Relaxed surfaces of Be2PdAu (Fm-3m)

Miller indices refer to the conventional cell with roughly a = 5.8 Å. A slab's termination, or an adsorbate's site, needn't be the most stable one. Unless it was free, the lattice is the bulk crystal's, which may come from another functional.

A (110) slab (4 Au, 8 Be and 4 Pd atoms), relaxed in RPBE:
16
Lattice="4.1239 0 0 0 5.8321 0 0 0 20.4658" pbc="T T F"
Au 0 2.916 7.102
Pd 0 0 7.211
Be 2.062 1.473 7.268
Be 2.062 4.359 7.268
Be 0 1.47 9.072
Be 0 4.362 9.072
Au 2.062 0 9.27
Pd 2.062 2.916 9.286
Pd 0 0 11.18
Au 0 2.916 11.196
Be 2.062 1.446 11.394
Be 2.062 4.386 11.394
Be 0 1.443 13.198
Be 0 4.389 13.198
Pd 2.062 2.916 13.255
Au 2.062 0 13.363

A (110) slab with H added as an adsorbate (8 Au, 16 Be, 1 H and 8 Pd atoms), relaxed in RPBE with the first 16 atoms held:
33
Lattice="4.1239 5.8321 0 -4.1239 5.8321 0 0 0 20.4658" pbc="T T F"
Au 0 2.916 5.852
Au 0 8.748 5.852
Pd 0 0 5.961
Be -2.062 4.359 6.018
Be 2.062 4.359 6.018
Pd 0 5.832 5.961
Be -2.062 7.305 6.018
Be 2.062 7.305 6.018
Be 0 1.47 7.822
Be 0 4.362 7.822
Be 0 7.302 7.822
Be 0 10.194 7.822
Pd -2.062 2.916 8.036
Pd 2.062 2.916 8.036
Au -2.062 5.832 8.02
Au 2.062 5.832 8.02
Au -0.015 2.908 9.948
Pd -4.106 5.811 9.943
Pd -0.005 5.808 9.947
Au 0.003 8.745 9.948
Be -2.07 4.392 10.061
Be 2.081 4.388 10.159
Be -2.056 7.273 10.162
Be 2.057 7.263 10.165
Be 0.008 1.451 11.918
Be 0.085 4.38 11.927
Be 0.004 7.281 11.924
Pd 2.044 2.916 12.007
Pd -2.025 2.98 11.997
Be -0.015 10.177 12
Au 2.092 5.844 12.131
Au -2.002 5.874 12.135
H -2.872 4.28 13.011

A (110) slab with H added as an adsorbate (8 Au, 16 Be, 1 H and 8 Pd atoms), relaxed in RPBE with the first 16 atoms held:
33
Lattice="4.1239 5.8321 0 -4.1239 5.8321 0 0 0 20.4658" pbc="T T F"
Au 0 2.916 5.852
Au 0 8.748 5.852
Pd 0 0 5.961
Be -2.062 4.359 6.018
Be 2.062 4.359 6.018
Pd 0 5.832 5.961
Be -2.062 7.305 6.018
Be 2.062 7.305 6.018
Be 0 1.47 7.822
Be 0 4.362 7.822
Be 0 7.302 7.822
Be 0 10.194 7.822
Pd -2.062 2.916 8.036
Pd 2.062 2.916 8.036
Au -2.062 5.832 8.02
Au 2.062 5.832 8.02
Au 0.002 2.916 9.904
Pd -0.031 5.81 9.96
Pd 4.093 5.854 9.96
Au 0.039 8.748 9.954
Be -2.057 4.396 10.135
Be 2.049 4.37 10.128
Be -2.075 7.294 10.128
Be 2.067 7.268 10.135
Be -0.058 7.261 11.936
Be -0.058 10.235 11.936
Be -0.042 1.608 12.016
Be -0.042 4.224 12.016
Pd -2.015 8.748 11.989
Pd 1.975 8.748 12.034
Au 1.984 5.792 12.098
Au -2.14 5.872 12.098
H -0.636 2.916 12.983

A (110) slab with H added as an adsorbate (8 Au, 16 Be, 1 H and 8 Pd atoms), relaxed in RPBE with the first 16 atoms held:
33
Lattice="4.1239 5.8321 0 -4.1239 5.8321 0 0 0 20.4658" pbc="T T F"
Au 0 2.916 5.852
Au 0 8.748 5.852
Pd 0 0 5.961
Be -2.062 4.359 6.018
Be 2.062 4.359 6.018
Pd 0 5.832 5.961
Be -2.062 7.305 6.018
Be 2.062 7.305 6.018
Be 0 1.47 7.822
Be 0 4.362 7.822
Be 0 7.302 7.822
Be 0 10.194 7.822
Pd -2.062 2.916 8.036
Pd 2.062 2.916 8.036
Au -2.062 5.832 8.02
Au 2.062 5.832 8.02
Au 0.013 2.922 9.941
Pd -4.109 5.85 9.949
Pd -0.014 5.85 9.949
Au -0.013 8.754 9.941
Be 2.062 4.408 10.143
Be -2.062 7.263 10.07
Be 2.062 7.277 10.143
Be -2.062 4.399 10.157
Be -0.058 1.472 11.935
Be 0.001 4.373 11.927
Be 0.058 7.304 11.935
Be -0.001 10.205 11.927
Pd -2.062 2.928 11.993
Pd -2.062 8.669 12
Au 2.062 5.817 12.12
Au -2.062 5.794 12.165
H -2.062 7.322 13.187

A (110) slab with CO added as an adsorbate (8 Au, 16 Be, 1 C, 1 O and 8 Pd atoms), relaxed in RPBE with the first 16 atoms held:
34
Lattice="4.1239 5.8321 0 -4.1239 5.8321 0 0 0 20.4658" pbc="T T F"
Au 0 2.916 5.852
Au 0 8.748 5.852
Pd 0 0 5.961
Be -2.062 4.359 6.018
Be 2.062 4.359 6.018
Pd 0 5.832 5.961
Be -2.062 7.305 6.018
Be 2.062 7.305 6.018
Be 0 1.47 7.822
Be 0 4.362 7.822
Be 0 7.302 7.822
Be 0 10.194 7.822
Pd -2.062 2.916 8.036
Pd 2.062 2.916 8.036
Au -2.062 5.832 8.02
Au 2.062 5.832 8.02
Pd 0.001 5.826 9.899
Au 0 8.76 9.914
Pd 0 0.028 9.969
Au 0.001 2.896 9.988
Be -2.062 4.372 10.137
Be 2.063 4.372 10.138
Be -2.059 7.272 10.145
Be 2.06 7.271 10.144
Be 0.002 4.386 11.923
Be 0.003 7.28 11.889
Be 0.002 10.214 11.92
Pd -1.985 8.739 12.002
Pd 1.989 8.739 11.998
Be -0.002 1.461 12.086
Au -2.007 5.788 12.101
Au 2.011 5.79 12.101
C 0.025 1.722 13.778
O 0.036 1.878 14.925

A (110) slab with CO added as an adsorbate (8 Au, 16 Be, 1 C, 1 O and 8 Pd atoms), relaxed in RPBE with the first 16 atoms held:
34
Lattice="4.1239 5.8321 0 -4.1239 5.8321 0 0 0 20.4658" pbc="T T F"
Au 0 2.916 5.852
Au 0 8.748 5.852
Pd 0 0 5.961
Be -2.062 4.359 6.018
Be 2.062 4.359 6.018
Pd 0 5.832 5.961
Be -2.062 7.305 6.018
Be 2.062 7.305 6.018
Be 0 1.47 7.822
Be 0 4.362 7.822
Be 0 7.302 7.822
Be 0 10.194 7.822
Pd -2.062 2.916 8.036
Pd 2.062 2.916 8.036
Au -2.062 5.832 8.02
Au 2.062 5.832 8.02
Pd 0 0 9.914
Pd 0 5.833 9.914
Au 0.05 2.916 9.982
Au -0.052 8.748 9.983
Be -2.062 4.364 10.132
Be 2.062 4.378 10.127
Be -2.062 7.287 10.127
Be 2.062 7.3 10.132
Be -0.046 1.416 11.901
Be -0.046 4.416 11.901
Be 0.045 7.249 11.902
Be 0.045 10.246 11.901
Pd 2.061 8.748 11.987
Au -2.062 5.805 12.078
Au 2.062 5.858 12.078
Pd 2.058 2.916 12.183
C 2.05 2.916 14.128
O 2.044 2.916 15.28
